Relaxed crystal structures

Zr4CuN2 (Cmcm), relaxed in r2SCAN:
{"group": "Cmcm", "cell": {"a": 3.317, "b": 11.075, "c": 11.663}, "sites": [["Zr", "4a", 0, 0, 0], ["Zr", "4c", 0, 0.4291, 0.25], ["Zr", "8f", 0, 0.2622, 0.6077], ["Cu", "4c", 0, 0.1167, 0.25], ["N", "8f", 0, 0.3672, 0.0615]]}

Zr4AgN2 (Cmcm), relaxed in r2SCAN:
{"group": "Cmcm", "cell": {"a": 3.346, "b": 11.317, "c": 11.877}, "sites": [["Zr", "4a", 0, 0, 0], ["Zr", "4c", 0, 0.4194, 0.25], ["Zr", "8f", 0, 0.2578, 0.603], ["Ag", "4c", 0, 0.115, 0.25], ["N", "8f", 0, 0.3678, 0.0613]]}

Ba3Al2N4 (Pnna), relaxed in r2SCAN:
{"group": "Pnna", "cell": {"a": 6.208, "b": 10.192, "c": 10.07}, "sites": [["Ba", "4c", 0.25, 0, 0.0925], ["Ba", "8e", 0.1174, 0.156, 0.4144], ["Al", "4c", 0.25, 0, 0.7682], ["Al", "4d", 0.6736, 0.25, 0.25], ["N", "8e", 0.0354, 0.0991, 0.6721], ["N", "8e", 0.1436, 0.6452, 0.633]]}

BaZrN2 (P4/nmm), relaxed in r2SCANh:
{"group": "P4/nmm", "origin": 2, "cell": {"a": 4.161, "c": 8.402}, "sites": [["Ba", "2c", 0.25, 0.25, 0.3482], ["Zr", "2c", 0.25, 0.25, 0.9122], ["N", "2a", 0.75, 0.25, 0], ["N", "2c", 0.25, 0.25, 0.6758]]}
